Relaxed crystal structures

W5Mo7 (P2/m), relaxed in r2SCAN:
{"group": "P2/m", "cell": {"a": 5.473, "b": 4.464, "c": 7.733, "beta": 90.02}, "sites": [["W", "1a", 0, 0, 0], ["W", "1d", 0.5, 0, 0], ["W", "1f", 0, 0.5, 0.5], ["W", "2n", 0.168, 0.5, 0.8335], ["Mo", "1h", 0.5, 0.5, 0.5], ["Mo", "2m", 0.1662, 0, 0.3333], ["Mo", "2m", 0.333, 0, 0.6663], ["Mo", "2n", 0.3326, 0.5, 0.167]]}

WMo4 (C2/m), relaxed in r2SCAN:
{"group": "C2/m", "cell": {"a": 13.01, "b": 4.461, "c": 2.732, "beta": 98.08}, "sites": [["W", "2a", 0, 0, 0], ["Mo", "4i", 0.2, 0, 0.7997], ["Mo", "4i", 0.4, 0, 0.5978]]}

WMo (P4/nmm), relaxed in r2SCAN:
{"group": "P4/nmm", "origin": 2, "cell": {"a": 3.159, "c": 6.319}, "sites": [["W", "2c", 0.25, 0.25, 0.1258], ["Mo", "2c", 0.25, 0.25, 0.6246]]}
